Relaxed structures: P63/mmc Ti3AlC2(0001) on F-43m InSb(111)A

9 cells of Ti3AlC2(0001) on 4 of InSb(111)A, with [1-210] along [10-1]; the film is strained by +0.3% and +0.3% in the plane and −0.1% along its normal. The learned potential PET-MAD placed the film on the substrate, for up to three pairs of terminations. DFT then relaxed up to 6 Å on each side of the interface, with the rest of the substrate held and the rest of the film rigid, and the same atoms of each slab alone.

The interface (18 Al, 36 C, 24 In, 24 Sb and 54 Ti atoms), relaxed in r2SCAN+rVV10:
156
Lattice="9.2313 0 0 -4.6157 7.9946 0 0 0 53.76" pbc="T T F"
In 9.188 0.015 6.755
Sb -2.288 3.994 9.288
Sb 2.289 3.996 9.294
Sb 0.003 7.962 9.29
Sb 4.62 7.984 9.693
In 6.815 1.385 10.35
In 4.617 5.19 10.348
In -0.002 5.319 10.336
In 2.422 1.385 10.351
Sb 2.308 1.332 13.203
Sb 6.923 1.332 13.203
Sb 0 5.33 13.203
Sb 4.616 5.33 13.203
In 0 2.665 14.146
In 4.616 2.665 14.146
In -2.308 6.662 14.146
In 2.308 6.662 14.146
Sb 0 2.665 16.972
Sb 4.616 2.665 16.972
Sb -2.308 6.662 16.972
Sb 2.308 6.662 16.972
In 0 0 17.914
In 4.616 0 17.914
In -2.308 3.997 17.914
In 2.308 3.997 17.914
Sb 0 0 20.741
Sb 4.616 0 20.741
Sb -2.308 3.997 20.741
Sb 2.308 3.997 20.741
In 2.308 1.332 21.683
In 6.923 1.332 21.683
In 0 5.33 21.683
In 4.616 5.33 21.683
Sb 6.912 1.321 24.416
Sb 2.331 1.29 24.542
Sb 4.571 5.32 24.515
Sb -0.052 5.376 24.545
In -0.028 2.654 25.356
In 4.658 2.643 25.486
In 2.281 6.708 25.505
In -2.391 6.633 25.616
In 5.265 2.287 28.244
In 2.232 7.473 28.251
Sb -0.915 2.198 28.38
In -2.417 6.637 28.427
Sb 2.277 1.774 28.52
Sb 4.063 5.024 28.527
Sb 0.372 5.076 28.493
Ti 8.392 0.421 30.749
Ti 0.686 3.088 30.743
Ti 6.836 3.097 30.748
Ti 5.29 0.427 30.753
Ti 3.759 3.085 30.761
Ti 2.218 5.744 30.761
Ti 2.223 0.391 30.865
Ti -0.88 5.775 30.856
Ti 5.326 5.772 30.86
C 0.677 1.313 31.841
C 3.768 1.31 31.848
C 6.842 1.311 31.789
C -0.857 3.972 31.833
C 2.221 3.974 31.816
C 5.3 3.977 31.843
C 3.761 6.645 31.841
C 0.685 6.652 31.843
C -2.389 6.637 31.957
Ti -0.855 2.202 33.124
Ti 2.219 2.211 33.141
Ti 5.3 2.202 33.128
Ti 0.69 4.858 33.136
Ti 3.75 4.859 33.138
Ti 2.223 7.533 33.123
Ti -2.394 4.854 33.156
Ti -3.942 7.537 33.159
Ti -0.845 7.537 33.16
C 2.22 0.429 34.436
C 5.303 0.428 34.426
C 8.37 0.428 34.425
C 0.68 3.09 34.421
C 3.761 3.09 34.423
C 6.837 3.085 34.423
C -0.851 5.752 34.436
C 2.221 5.756 34.421
C 5.295 5.753 34.436
Ti 0.682 1.314 35.498
Ti 3.759 1.314 35.498
Ti 6.836 1.314 35.498
Ti -0.857 3.979 35.498
Ti 2.22 3.979 35.498
Ti 5.297 3.979 35.498
Ti -2.396 6.644 35.498
Ti 0.682 6.644 35.498
Ti 3.759 6.644 35.498
Al -0.857 2.202 37.779
Al 2.22 2.202 37.779
Al 5.297 2.202 37.779
Al -2.395 4.867 37.779
Al 0.682 4.867 37.779
Al 3.759 4.867 37.779
Al -3.934 7.532 37.779
Al -0.857 7.532 37.779
Al 2.22 7.532 37.779
Ti 0.682 1.314 40.06
Ti 3.759 1.314 40.06
Ti 6.836 1.314 40.06
Ti -0.857 3.978 40.06
Ti 2.22 3.978 40.06
Ti 5.297 3.978 40.06
Ti -2.395 6.643 40.06
Ti 0.682 6.643 40.06
Ti 3.759 6.643 40.06
C 2.22 0.425 41.135
C 5.297 0.425 41.135
C 8.374 0.425 41.135
C 0.682 3.09 41.135
C 3.759 3.09 41.135
C 6.836 3.09 41.135
C -0.857 5.755 41.135
C 2.22 5.755 41.135
C 5.297 5.755 41.135
Ti -0.858 2.202 42.423
Ti 2.219 2.202 42.423
Ti 5.297 2.202 42.423
Ti -2.396 4.867 42.423
Ti 0.681 4.867 42.423
Ti 3.758 4.867 42.423
Ti -3.935 7.532 42.423
Ti -0.858 7.532 42.423
Ti 2.22 7.532 42.423
C 0.682 1.313 43.702
C 3.759 1.313 43.702
C 6.836 1.313 43.702
C -0.857 3.978 43.702
C 2.22 3.978 43.702
C 5.298 3.978 43.702
C -2.395 6.643 43.702
C 0.682 6.643 43.702
C 3.759 6.643 43.702
Ti 2.22 0.425 44.786
Ti 5.297 0.425 44.786
Ti 8.374 0.425 44.786
Ti 0.681 3.09 44.786
Ti 3.758 3.09 44.786
Ti 6.835 3.09 44.786
Ti -0.858 5.755 44.786
Ti 2.22 5.755 44.786
Ti 5.297 5.755 44.786
Al -0.854 2.204 47.022
Al 2.223 2.204 47.022
Al 5.3 2.204 47.022
Al -2.393 4.869 47.022
Al 0.685 4.869 47.022
Al 3.762 4.869 47.022
Al -3.931 7.534 47.022
Al -0.854 7.534 47.022
Al 2.223 7.534 47.022

The strained slab of P63/mmc Ti3AlC2(0001) alone (18 Al, 36 C and 54 Ti atoms), relaxed in r2SCAN+rVV10:
108
Lattice="9.2313 0 0 -4.6157 7.9946 0 0 0 30.24" pbc="T T F"
Ti 2.22 0.425 7.017
Ti 5.298 0.425 7.017
Ti 8.375 0.425 7.017
Ti 0.682 3.09 7.017
Ti 3.759 3.09 7.017
Ti 6.836 3.09 7.017
Ti -0.857 5.755 7.017
Ti 2.22 5.755 7.017
Ti 5.298 5.755 7.017
C 0.684 1.312 8.029
C 3.761 1.312 8.029
C 6.838 1.312 8.029
C -0.855 3.977 8.029
C 2.222 3.977 8.029
C 5.299 3.977 8.029
C -2.393 6.642 8.029
C 0.684 6.642 8.029
C 3.761 6.642 8.029
Ti -0.855 2.201 9.357
Ti 2.222 2.201 9.357
Ti 5.299 2.201 9.357
Ti -2.394 4.866 9.357
Ti 0.684 4.866 9.357
Ti 3.761 4.866 9.357
Ti -3.932 7.531 9.357
Ti -0.855 7.531 9.357
Ti 2.222 7.531 9.357
C 2.222 0.424 10.634
C 5.299 0.424 10.634
C 8.376 0.424 10.634
C 0.683 3.089 10.634
C 3.76 3.089 10.634
C 6.837 3.089 10.634
C -0.856 5.754 10.634
C 2.222 5.754 10.634
C 5.299 5.754 10.633
Ti 0.683 1.313 11.703
Ti 3.76 1.313 11.703
Ti 6.837 1.313 11.703
Ti -0.855 3.978 11.703
Ti 2.222 3.978 11.703
Ti 5.299 3.978 11.703
Ti -2.394 6.642 11.703
Ti 0.683 6.642 11.703
Ti 3.76 6.642 11.703
Al -0.855 2.201 13.984
Al 2.222 2.201 13.984
Al 5.299 2.201 13.984
Al -2.394 4.866 13.984
Al 0.683 4.866 13.984
Al 3.76 4.866 13.984
Al -3.932 7.531 13.984
Al -0.855 7.531 13.984
Al 2.222 7.531 13.984
Ti 0.683 1.313 16.265
Ti 3.76 1.313 16.265
Ti 6.837 1.313 16.265
Ti -0.855 3.977 16.265
Ti 2.222 3.977 16.265
Ti 5.299 3.977 16.265
Ti -2.394 6.642 16.265
Ti 0.683 6.642 16.265
Ti 3.76 6.642 16.265
C 2.222 0.424 17.34
C 5.299 0.424 17.34
C 8.376 0.424 17.34
C 0.683 3.089 17.34
C 3.76 3.089 17.34
C 6.837 3.089 17.34
C -0.855 5.754 17.34
C 2.222 5.754 17.34
C 5.299 5.754 17.34
Ti -0.856 2.201 18.628
Ti 2.221 2.201 18.628
Ti 5.298 2.201 18.628
Ti -2.395 4.866 18.628
Ti 0.683 4.866 18.628
Ti 3.76 4.866 18.628
Ti -3.933 7.531 18.628
Ti -0.856 7.531 18.628
Ti 2.221 7.531 18.628
C 0.684 1.312 19.907
C 3.761 1.312 19.907
C 6.838 1.312 19.907
C -0.855 3.977 19.907
C 2.222 3.977 19.907
C 5.299 3.977 19.907
C -2.394 6.642 19.907
C 0.683 6.642 19.907
C 3.761 6.642 19.907
Ti 2.221 0.424 20.991
Ti 5.298 0.424 20.991
Ti 8.375 0.424 20.991
Ti 0.682 3.089 20.991
Ti 3.759 3.089 20.991
Ti 6.837 3.089 20.991
Ti -0.856 5.754 20.991
Ti 2.221 5.754 20.991
Ti 5.298 5.754 20.991
Al -0.853 2.203 23.227
Al 2.224 2.203 23.227
Al 5.302 2.203 23.227
Al -2.391 4.868 23.227
Al 0.686 4.868 23.227
Al 3.763 4.868 23.227
Al -3.93 7.533 23.227
Al -0.853 7.533 23.227
Al 2.225 7.533 23.227

The interface (18 Al, 36 C, 24 In, 24 Sb and 54 Ti atoms), relaxed in r2SCAN+rVV10:
156
Lattice="9.2313 0 0 -4.6157 7.9946 0 0 0 53.76" pbc="T T F"
Sb 4.703 0.044 7.206
Sb 9.156 0.042 7.21
Sb 6.927 3.902 7.208
In 2.316 0.722 8.498
In 6.93 1.331 8.504
In -0.515 5.628 8.493
In 5.147 5.63 8.5
Sb 2.31 1.347 11.254
Sb 6.924 1.331 11.318
Sb 0.013 5.321 11.254
Sb 4.603 5.32 11.255
In 0 2.665 12.212
In 4.616 2.665 12.212
In -2.308 6.662 12.212
In 2.308 6.662 12.212
Sb 0 2.665 15.039
Sb 4.616 2.665 15.039
Sb -2.308 6.662 15.039
Sb 2.308 6.662 15.039
In 0 0 15.981
In 4.616 0 15.981
In -2.308 3.997 15.981
In 2.308 3.997 15.981
Sb 0 0 18.807
Sb 4.616 0 18.807
Sb -2.308 3.997 18.807
Sb 2.308 3.997 18.807
In 2.308 1.332 19.749
In 6.923 1.332 19.749
In 0 5.33 19.749
In 4.616 5.33 19.749
Sb 2.308 1.332 22.576
Sb 6.923 1.332 22.576
Sb 0 5.33 22.576
Sb 4.616 5.33 22.576
In -2.309 6.665 23.399
In 2.309 6.686 23.456
In 0.027 2.666 23.71
In 4.585 2.674 23.728
In 2.282 3.2 25.515
Sb 2.311 6.005 26.195
Sb -2.283 6.562 26.284
In 4.491 6.626 27.9
In 0.172 6.753 27.89
Sb -0.554 1.721 28.042
Sb 5.472 1.75 28.027
In -2.156 4.358 27.976
Sb 2.467 2.099 28.139
Ti 2.488 0.083 30.292
Ti 7.097 2.731 30.335
Ti 4.029 2.752 30.349
Ti 2.489 5.412 30.325
Ti 5.569 0.079 30.37
Ti 8.629 0.074 30.381
Ti 0.929 2.748 30.351
Ti -0.6 5.411 30.397
Ti 5.554 5.412 30.395
C 0.956 0.966 31.383
C 4.015 0.966 31.382
C 7.099 0.966 31.419
C -0.602 3.631 31.413
C 2.48 3.649 31.401
C 5.563 3.635 31.411
C -2.132 6.306 31.391
C 0.96 6.282 31.416
C 4.008 6.28 31.434
Ti -0.597 1.858 32.709
Ti 2.482 1.857 32.699
Ti 5.559 1.856 32.706
Ti -2.134 4.514 32.712
Ti 0.947 4.517 32.703
Ti 4.017 4.516 32.705
Ti -3.668 7.189 32.705
Ti -0.595 7.19 32.705
Ti 2.482 7.182 32.709
C 2.482 0.081 33.982
C 5.557 0.08 33.988
C 8.636 0.079 33.991
C 0.945 2.743 33.988
C 4.02 2.743 33.986
C 7.097 2.742 33.987
C -0.597 5.41 33.992
C 2.481 5.408 33.994
C 5.559 5.409 33.992
Ti 0.942 0.967 35.06
Ti 4.019 0.967 35.06
Ti 7.096 0.967 35.06
Ti -0.596 3.632 35.06
Ti 2.481 3.632 35.06
Ti 5.558 3.632 35.06
Ti -2.135 6.297 35.06
Ti 0.942 6.297 35.06
Ti 4.019 6.297 35.06
Al -0.596 1.856 37.341
Al 2.481 1.856 37.341
Al 5.558 1.856 37.341
Al -2.135 4.52 37.341
Al 0.942 4.52 37.341
Al 4.019 4.52 37.341
Al -3.673 7.185 37.341
Al -0.596 7.185 37.341
Al 2.481 7.185 37.341
Ti 0.942 0.967 39.622
Ti 4.019 0.967 39.622
Ti 7.096 0.967 39.622
Ti -0.596 3.632 39.622
Ti 2.481 3.632 39.622
Ti 5.558 3.632 39.622
Ti -2.135 6.297 39.622
Ti 0.942 6.297 39.622
Ti 4.019 6.297 39.622
C 2.481 0.079 40.697
C 5.558 0.079 40.697
C 8.635 0.079 40.697
C 0.942 2.744 40.697
C 4.019 2.744 40.697
C 7.096 2.744 40.697
C -0.596 5.409 40.697
C 2.481 5.409 40.697
C 5.558 5.409 40.697
Ti -0.597 1.856 41.985
Ti 2.48 1.856 41.985
Ti 5.557 1.856 41.985
Ti -2.135 4.521 41.985
Ti 0.942 4.521 41.985
Ti 4.019 4.521 41.985
Ti -3.674 7.186 41.985
Ti -0.597 7.186 41.985
Ti 2.48 7.186 41.985
C 0.943 0.967 43.265
C 4.02 0.967 43.265
C 7.097 0.967 43.265
C -0.596 3.632 43.265
C 2.481 3.632 43.265
C 5.558 3.632 43.265
C -2.135 6.297 43.265
C 0.943 6.297 43.265
C 4.02 6.297 43.265
Ti 2.48 0.079 44.348
Ti 5.557 0.079 44.348
Ti 8.634 0.079 44.348
Ti 0.942 2.744 44.348
Ti 4.019 2.744 44.348
Ti 7.096 2.744 44.348
Ti -0.597 5.408 44.348
Ti 2.48 5.408 44.348
Ti 5.557 5.408 44.348
Al -0.594 1.858 46.584
Al 2.484 1.858 46.584
Al 5.561 1.858 46.584
Al -2.132 4.523 46.584
Al 0.945 4.523 46.584
Al 4.022 4.523 46.584
Al -3.671 7.188 46.584
Al -0.594 7.188 46.584
Al 2.484 7.188 46.584
